Relaxed structures: amorphous Zr54Ti29Si17 oxide

A learned potential made each cell by melting and quenching, and DFT then relaxed it at 0 K.

A cell of the glass, with its volume free (O68Si6Ti10Zr18), relaxed in r2SCAN+rVV10:
102
Lattice="10.6597 0 0 0 10.6597 0 0 0 10.6597" pbc="T T T"
O 1.107 10.049 0.077
O 8.596 10.041 0.173
O 9.019 5.311 0.347
O 3.524 5.905 0.291
O 7.205 7.494 0.505
Zr 2.516 4.081 0.698
O 4.327 8.404 0.927
Zr 0.225 1.46 0.961
O 8.677 1.977 0.981
Zr 7.111 5.608 1.127
O 0.481 3.554 1.266
O 6.365 3.616 1.276
Zr 10.609 8.684 1.441
Ti 2.961 9.984 1.421
Ti 3.423 6.828 1.811
O 2.11 0.932 1.876
O 2.009 8.356 1.893
O 3.672 3.254 1.975
Ti 10.059 4.921 1.951
O 10.535 6.662 2.149
O 10.256 10.577 2.223
O 5.279 6.358 2.323
O 2.323 5.548 2.476
O 8.216 4.724 2.625
Zr 7.524 2.361 2.697
O 3.956 10.307 2.912
O 5.548 1.52 3.016
O 7.588 0.315 3.175
O 9.426 8.423 3.212
O 6.31 8.643 3.236
Zr 3.413 1.852 3.321
O 9.334 2.583 3.574
O 1.615 3.124 3.564
Ti 5.721 10.36 3.63
Si 5.832 7.157 3.67
O 10.387 5 3.909
Ti 9.003 10.084 3.867
Ti 1.884 4.81 4.348
O 6.908 6.219 4.347
Ti 10.339 7.044 4.276
O 4.493 7.359 4.613
O 6.827 3.317 4.697
O 3.596 4.751 4.75
Zr 8.36 4.794 4.771
O 10.16 0.404 4.862
O 2.149 1.089 4.883
Zr 0.278 2.318 4.935
O 1.427 6.689 4.937
O 4.446 2.19 5.301
O 5.088 10.194 5.321
O 9.183 6.515 5.459
O 10.645 8.596 5.595
O 8.177 9.619 5.575
Si 6.017 2.466 5.858
O 9.406 3.4 6.007
O 1.506 3.827 6.002
O 6.896 1.176 6.18
Si 4.619 7.09 6.201
Zr 3.328 0.402 6.344
O 2.528 9.276 6.314
Ti 1.429 7.868 6.465
Zr 3.708 4.005 6.621
O 5.215 5.629 6.668
Zr 9.881 10.235 6.741
O 3.172 6.924 6.922
O 5.821 7.997 6.862
O 0.232 1.425 6.985
Zr 6.579 10.006 7.001
O 5.538 3.223 7.223
O 7.859 4.908 7.182
O 3.043 2.226 7.518
Si 8.899 3.698 7.516
O 4.868 0.235 7.868
O 0.86 6.81 7.958
Zr 6.548 6.174 8.149
O 0.413 9.316 8.134
O 8.352 10.34 8.143
O 8.218 2.526 8.316
Zr 1.111 2.62 8.344
O 2.633 4.523 8.336
O 10.223 4.18 8.386
O 2.28 0.366 8.522
O 8.244 7.17 8.589
Zr 2.685 6.381 8.985
O 4.795 7.032 9.127
Si 1.563 9.742 9.18
Zr 4.024 1.488 9.274
Zr 10.124 6.145 9.32
O 2.701 8.55 9.311
O 6.344 9.25 9.259
O 10.342 1.509 9.662
Zr 8.284 1.163 9.774
O 6.521 4.835 9.813
O 6.229 1.876 9.938
Ti 4.662 8.754 9.865
Ti 8.03 8.574 9.987
O 4.308 3.425 10.084
O 2.043 2.38 10.176
O 1.14 5.686 10.289
Si 5.885 3.403 10.398
O 9.911 7.893 10.386
O 3.964 10.6 10.578

A cell of the glass, with its volume free (O66Si5Ti10Zr18), relaxed in r2SCAN+rVV10:
99
Lattice="10.6858 0 0 0 10.6858 0 0 0 10.6858" pbc="T T T"
O 6.206 2.302 0.046
O 0.111 8.165 0.017
Si 4.8 1.608 0.307
Zr 2.146 7.803 0.26
O 0.083 0.544 0.426
O 2.554 4.383 0.8
O 10.59 4.054 1.022
O 8.89 6.205 1.085
Ti 8.799 4.267 1.228
O 9.027 9.058 1.305
Zr 5.434 8.161 1.45
O 8.406 2.356 1.525
O 1.078 6.361 1.491
Si 1.229 4.74 1.632
O 1.816 9.44 1.745
O 3.715 6.968 1.789
O 4.647 1.449 1.904
Ti 0.941 0.34 2.072
Zr 10.137 7.493 2.125
O 6.614 9.746 2.089
O 1.855 1.933 2.174
O 4.255 9.497 2.667
O 6.225 6.856 2.819
Ti 8.328 9.809 2.847
O 8.025 4.435 2.953
O 10.028 0.063 3.067
O 1.386 4.369 3.198
Ti 8.035 2.52 3.329
Zr 5.452 0.377 3.37
Zr 4.48 5.869 3.356
Ti 2.596 2.655 3.684
O 0.811 8.073 3.682
O 8.622 8.212 3.659
O 7.585 0.575 3.795
Zr 2.615 9.07 3.827
O 3.85 4.029 3.933
O 9.873 6.098 3.856
O 1.634 0.166 4.019
O 6.313 2.622 3.956
O 9.731 2.583 4.089
Zr 7.721 6.205 4.391
O 3.959 1.535 4.485
O 3.659 7.246 4.481
O 5.946 5.265 4.774
Zr 10.672 4.374 4.879
Zr 10.531 0.836 5.041
O 1.438 2.73 5.105
O 4.559 9.931 5.156
Zr 10.547 7.655 5.455
Zr 5.433 3.457 5.571
O 8.788 4.623 5.651
O 6.095 7.736 5.656
O 10.339 9.652 5.833
O 0.934 5.904 5.959
O 2.383 8.769 6.002
O 8.619 7.215 6.057
Ti 4.299 0.743 6.189
Ti 4.295 7.885 6.155
O 6.067 1.291 6.268
O 8.837 1.683 6.366
O 1.078 0.843 6.643
O 3.794 2.66 6.728
O 0.159 3.751 7.034
O 6.761 3.863 6.953
Si 7.515 1.003 7.053
O 4 6.444 7.151
Zr 7.283 8.159 7.232
O 7.59 10.11 7.184
Zr 1.855 2.604 7.348
Zr 8.668 3.674 7.516
Zr 1.263 9.677 7.494
O 3.388 0.065 7.617
O 0.382 7.78 7.566
Zr 0.809 5.814 8.036
O 5.088 8.671 7.95
O 6.696 6.413 8.237
O 7.417 1.9 8.398
O 9.535 5.459 8.519
O 2.14 4.135 8.783
O 10.33 10.434 8.795
O 1.492 1.57 9.039
Zr 4.806 6.639 9.056
O 8.48 8.202 9.133
Ti 4.001 9.747 9.107
O 2.21 9.333 9.333
O 9.655 2.34 9.416
O 2.219 6.591 9.388
Si 0.069 1.163 9.605
O 4.496 4.868 9.798
Zr 8.023 6.276 9.842
Si 3.187 3.972 10.048
Ti 9.446 9.38 10.14
O 3.642 2.436 10.239
O 4.806 0.132 10.282
Ti 7.886 1.839 10.252
O 7.946 4.25 10.289
O 8.133 0.11 10.358
O 4.169 8.243 10.353
O 6.309 7.003 10.677

A cell of the glass, with its volume free (O66Si6Ti9Zr18), relaxed in r2SCAN+rVV10:
99
Lattice="10.7174 0 0 0 10.7174 0 0 0 10.7174" pbc="T T T"
O 7.109 2.355 0.078
Zr 2.188 6.656 0.307
O 3.973 9.37 0.281
Zr 1.933 2.933 0.4
O 7.145 10.208 0.425
O 4.185 6.822 0.506
O 2.792 1.01 0.568
O 7.754 5.556 0.594
O 9.003 8.09 0.567
Ti 10.69 8.962 0.609
Si 9.104 6.446 0.803
O 1.846 4.878 0.949
Ti 5.837 6.026 1.124
Zr 5.696 9.135 1.438
O 0.238 10.514 1.439
Zr 7.287 1.144 1.634
O 5.175 0.486 1.832
O 1.454 8.033 1.774
O 3.766 2.796 2.015
Ti 3.559 0.987 2.342
O 1.085 2.502 2.348
O 9.54 6.445 2.338
O 6.398 7.413 2.367
O 5.404 5.137 2.621
O 8.991 1.578 2.7
O 6.623 2.575 2.934
O 7.05 10.119 2.988
O 4.355 8.743 3.126
O 2.205 10.482 3.108
Zr 0.046 0.611 3.208
Ti 2.538 8.598 3.231
O 3.141 6.551 3.538
Zr 4.923 3.368 3.638
Si 0.977 3.509 3.615
O 0.423 5.026 3.696
Si 9.683 5.782 3.787
O 9.626 9.621 3.752
O 8.621 4.608 4.001
Zr 5.339 6.974 4.118
O 2.486 3.875 4.173
O 3.972 1.531 4.261
Zr 8.159 2.723 4.406
O 0.042 2.493 4.492
Ti 7.882 9.938 4.577
Si 2.867 5.416 4.652
O 9.619 6.969 4.885
O 1.771 8.309 4.863
O 4.461 5.047 4.971
O 8.256 0.843 5.235
O 6.404 8.741 5.201
O 0.482 0.118 5.343
O 6.38 3.237 5.266
Zr 10.581 8.788 5.436
O 6.663 6.104 5.511
O 4.302 7.668 5.795
O 2.152 5.773 6.047
Zr 3.519 1.179 6.164
O 8.732 9.023 6.211
Ti 0.07 1.619 6.343
O 9.364 3.052 6.428
O 5.529 0.406 6.502
O 3.323 9.902 6.476
Ti 5.145 9.16 6.619
O 1.746 2.203 6.739
Zr 5.747 4.532 6.721
Zr 7.926 7.181 6.706
O 4.12 3.065 6.814
Zr 2.625 7.66 6.995
O 9.324 5.677 7.122
O 0.625 8.015 7.223
Si 9.68 4.145 7.566
O 4.233 5.581 7.702
Zr 2.596 4.212 7.777
O 6.464 8.336 7.839
O 10.281 0.94 7.909
O 0.525 4.449 7.931
Ti 6.113 1.221 8.084
O 6.463 3.063 8.093
O 6.821 5.744 8.105
O 4.013 8.36 8.311
O 7.406 0.156 8.537
Zr 10.69 6.592 8.63
O 8.926 7.683 8.592
O 2.097 6.272 8.841
O 4.545 0.777 8.913
O 9.005 3.833 8.973
Zr 5.292 6.87 9.031
O 1.631 10.579 9.153
Si 0.171 0.589 9.375
O 2.924 3.391 9.466
Zr 7.892 9.164 9.533
Zr 7.238 4.002 9.788
O 9.841 10.14 9.929
Ti 3.299 10.599 9.926
O 0.891 8.081 10.036
O 0.392 1.943 10.237
O 5.534 5.069 10.249
O 10.255 5.917 10.518
O 6.405 7.858 10.469

A cell of the glass, with its volume free (O68Si6Ti10Zr18), relaxed in r2SCAN+rVV10:
102
Lattice="10.7766 0 0 0 10.7766 0 0 0 10.7766" pbc="T T T"
Zr 4.861 7.669 0.052
O 10.314 0.017 0.252
O 1.131 8.952 0.251
Ti 7.799 6.492 0.356
O 0.798 2.103 0.546
O 1.464 5.288 0.459
O 3.701 1.016 0.614
O 3.519 3.878 0.779
O 9.073 8.067 0.753
O 7.428 10.75 1.146
O 5.954 2.31 1.414
O 6.619 8.041 1.416
O 4.345 9.395 1.353
Zr 9.828 1.488 1.57
Si 3.663 0.025 1.855
O 9.375 3.42 1.879
O 7.71 5.556 1.942
O 4.298 6.803 1.888
O 1.609 7.156 1.938
O 2.048 10.579 1.976
Ti 8.199 9.017 2.125
Zr 2.855 5.255 2.315
Ti 1.523 8.831 2.532
O 1.553 3.778 2.65
O 9.543 10.316 2.55
Zr 6.435 1.004 2.805
Si 8.724 4.577 2.753
Zr 5.152 8.265 3.023
O 4.418 0.44 3.225
O 0.28 1.592 3.349
O 4.475 4.456 3.314
O 9.877 5.49 3.439
O 6.754 9.673 3.394
O 8.263 1.453 3.598
O 8.679 8.048 3.594
O 3.092 8.678 3.699
Si 1.214 2.852 3.905
O 0.413 8.854 3.941
O 7.741 3.979 3.962
O 2.2 5.96 4.236
O 6.266 6.92 4.15
Zr 10 0.165 4.443
O 2.589 2.232 4.5
Zr 5.867 5 4.466
Zr 10.274 7.029 4.523
O 5.982 1.793 4.722
O 0.38 3.582 5.073
O 5.076 8.944 5.139
Zr 7.298 8.539 5.231
Ti 7.694 2.448 5.279
Si 3.456 8.954 5.32
Zr 4.074 1.417 5.456
O 8.53 10.113 5.52
O 2.846 10.402 5.732
O 9.374 1.883 5.839
Ti 2.585 6.013 5.927
O 8.709 7.134 5.926
O 4.434 5.443 5.964
O 6.791 3.884 6.179
O 0.222 10.667 6.195
O 0.469 6.617 6.287
O 2.901 7.828 6.309
O 4.297 2.917 6.849
O 1.977 4.533 6.914
Zr 0.073 3.368 7.032
O 4.776 0.334 7.135
O 7.332 1.031 7.165
O 1.797 1.833 7.195
O 6.951 9.032 7.237
Ti 1.741 0.023 7.416
Zr 9.3 0.229 7.442
Zr 5.572 4.639 7.665
O 9.438 4.726 7.684
O 6.253 6.543 7.654
Zr 9.81 6.827 7.683
O 9.755 8.909 7.824
Ti 2.869 3.3 8.012
Ti 6.159 10.715 8.038
O 9.704 2.158 8.295
Si 6.758 7.873 8.407
O 0.331 10.742 8.757
O 2.708 10.38 8.876
O 1.038 3.771 9.012
O 4.074 4.34 8.983
O 6.603 3.566 9.127
O 8.16 7.514 9.171
Zr 8.574 3.581 9.329
O 5.742 8.793 9.31
O 0.146 7.178 9.407
O 8.239 10.428 9.356
O 2.871 2.241 9.62
O 6.05 0.921 9.746
Zr 9.953 9.077 9.892
O 3.112 7.188 9.985
Si 7.505 0.643 10.443
O 8.858 5.212 10.375
O 6.14 6.221 10.379
Zr 1.602 0.293 10.466
Zr 4.785 2.682 10.592
O 8.401 1.98 10.686
Ti 1.745 3.545 10.683
Ti 1.494 7.074 10.677

A cell of the glass, with its volume free (O66Si5Ti10Zr18), relaxed in r2SCAN+rVV10:
99
Lattice="10.6501 0 0 0 10.6501 0 0 0 10.6501" pbc="T T T"
Zr 8.728 5.073 0.066
Ti 3.554 2.771 0.222
O 7.058 10.152 0.299
O 0.461 4.725 0.463
Zr 1.705 6.483 0.548
O 10.006 2.275 0.751
Si 8.415 9.522 0.786
O 6.986 6.024 0.898
O 1.664 8.387 0.98
O 9.804 6.619 1.055
O 3.834 6.912 1.093
O 2.602 0.104 1.202
O 4.86 1.64 1.223
Ti 0.791 3.28 1.435
O 7.936 3.645 1.527
O 4.939 4.551 1.595
Zr 3.715 8.904 1.6
O 9.272 10.617 1.681
O 2.654 3.417 1.806
O 8.06 8.422 1.932
Zr 0.767 10.123 1.9
Zr 8.808 1.989 2.383
Si 9.23 7.372 2.373
Zr 6.704 4.943 2.6
O 5.341 8.948 2.725
O 6.899 1.062 2.776
Si 5.302 1.558 2.803
O 0.76 1.302 2.854
O 2.023 5.966 2.928
O 10.506 8.294 2.908
O 10.342 3.637 2.997
Zr 3.574 4.56 3.213
O 8.523 6.136 3.188
O 2.336 9.279 3.341
O 5.275 3.002 3.614
O 5.295 5.938 3.736
O 4.582 0.502 3.819
Zr 6.64 9.775 3.984
O 9.251 1.836 4.349
Zr 1.402 7.504 4.265
Ti 0.568 2.342 4.385
O 2.251 3.28 4.406
O 7.558 4.037 4.363
O 7.909 8.388 4.604
Zr 9.315 5.036 4.802
O 3.55 7.53 4.75
O 10.292 6.887 4.996
Zr 3.534 9.668 5.102
Si 4.62 6.383 5.152
O 3.769 4.975 5.326
O 7.209 0.712 5.403
Zr 6.454 2.708 5.612
O 0.182 3.966 5.619
O 5.473 9.293 5.576
O 0.449 1.237 5.814
O 1.592 8.855 5.824
O 9.575 9.843 5.855
Ti 8.997 0.951 6.043
Ti 2.002 4.382 6.017
Ti 8.92 8.01 6.044
O 5.628 6.671 6.333
O 2.844 0.363 6.432
O 8.52 5.973 6.356
O 1.75 6.154 6.42
O 4.827 2.134 6.651
O 8.193 2.498 6.81
O 6.502 4.154 7.1
Zr 0.738 10.241 7.101
O 7.518 8.133 7.268
O 3.779 8.35 7.276
O 2.412 3.374 7.406
Ti 5.583 8.557 7.423
Ti 3.327 1.782 7.522
O 10.225 8.31 7.692
Zr 7.06 6.055 7.771
O 9.704 0.712 7.973
Zr 2.16 7.382 8.009
O 5.803 10.161 8.161
O 1.559 1.077 8.416
Ti 7.541 3.171 8.485
O 1.842 9.308 8.699
O 5.684 7.112 8.933
O 8.76 6.508 9.136
O 9.242 3.49 9.247
Si 9.823 7.749 9.179
O 3.805 1.358 9.393
O 6.728 1.939 9.398
Zr 10.588 1.793 9.459
O 6.986 4.737 9.455
O 2.978 6.336 9.495
O 0.606 7.048 9.528
Zr 5.625 0.323 9.915
O 4.182 4.038 9.853
Ti 2.355 10.606 9.932
O 9.279 8.889 10.211
O 1.728 2.502 10.447
O 4.101 9.586 10.361
O 0.537 0.084 10.537
Zr 5.046 5.819 10.454

A cell of the glass, with its volume free (O66Si6Ti9Zr18), relaxed in r2SCAN+rVV10:
99
Lattice="10.7128 0 0 0 10.7128 0 0 0 10.7128" pbc="T T T"
Zr 1.105 10.601 0.192
Ti 7.723 5.822 0.383
O 0.346 2.003 0.459
O 7.264 7.735 0.49
O 10.463 4.397 0.711
O 9.428 6.804 0.691
O 10.093 9.761 0.652
Si 0.074 5.954 0.828
O 2.255 8.978 0.772
O 4.98 9.136 0.839
O 5.384 1.136 0.86
O 7.934 1.737 0.883
O 2.87 0.679 1.295
Ti 8.765 8.741 1.278
Ti 2.512 7.06 1.453
Zr 9.498 2.837 1.71
O 7.742 4.514 1.66
Ti 3.789 9.731 1.925
O 0.929 6.192 2.244
O 7.496 9.883 2.155
O 2.64 3.3 2.404
O 3.494 5.791 2.42
Zr 6.608 1.102 2.484
O 10.139 1.152 2.713
O 3.097 8.2 2.83
O 9.111 8.083 2.913
O 4.602 0.334 3.173
O 5.475 2.885 3.192
O 6.444 6.557 3.285
O 7.989 2.463 3.406
O 0.117 3.464 3.409
Zr 3.442 1.995 3.633
Zr 6.819 4.42 3.607
Zr 1.901 4.69 3.557
O 5.341 8.842 3.56
Zr 7.348 8.407 3.757
Zr 4.449 6.978 3.924
Si 0.143 1.882 3.961
O 1.622 1.359 4.229
O 8.623 5.057 4.174
O 6.874 0.27 4.496
O 2.591 6.388 4.745
O 3.16 3.691 4.929
O 2.881 9.868 5.018
Zr 4.898 10.126 5.147
Ti 7.881 1.642 5.201
O 5.374 5.231 5.176
O 9.821 1.817 5.256
O 4.522 1.522 5.519
O 6.898 3.073 5.746
O 0.841 4.853 5.739
O 10.551 7.233 5.712
Zr 9.482 5.516 5.784
O 4.72 7.86 5.781
O 7.305 8.473 5.761
Ti 1.485 6.732 6.132
Zr 4.789 3.421 6.15
Si 2.112 9.851 6.418
O 1.126 2.317 6.725
O 0.542 10.223 6.685
O 8.327 0.663 6.801
O 7.804 5.853 6.854
Zr 5.85 6.643 6.898
O 2.196 8.294 6.989
O 9.379 3.881 7.066
O 5.533 10.21 7.156
Ti 1.619 3.902 7.255
O 2.989 0.05 7.426
Zr 9.968 1.936 7.437
Zr 7.606 9.521 7.58
O 3.414 3.768 7.72
O 5.847 4.507 7.842
O 1.668 5.968 7.887
Ti 7.763 4.271 8.052
O 9.427 8.844 8.059
Si 10.678 9.812 8.191
Si 4.323 10.387 8.242
O 4.303 6.522 8.295
O 6.598 7.866 8.361
O 7.956 2.508 8.665
O 0.575 3.423 8.848
O 10.37 0.539 8.9
Zr 2.395 7.534 9.04
O 4.031 9.025 9.068
O 4.722 0.932 9.172
O 1.135 9.241 9.175
O 7.155 10.334 9.397
Zr 4.343 4.771 9.498
O 8.295 5.102 9.53
O 2.194 1.378 9.706
Zr 6.78 1.452 9.954
Si 1.332 2.774 10.119
O 5.243 3.108 10.142
Zr 5.521 7.805 10.111
O 2.724 3.619 10.467
O 5.916 5.766 10.46
O 1.198 6.617 10.56
O 3.628 6.772 10.604
Ti 3.86 1.832 10.664
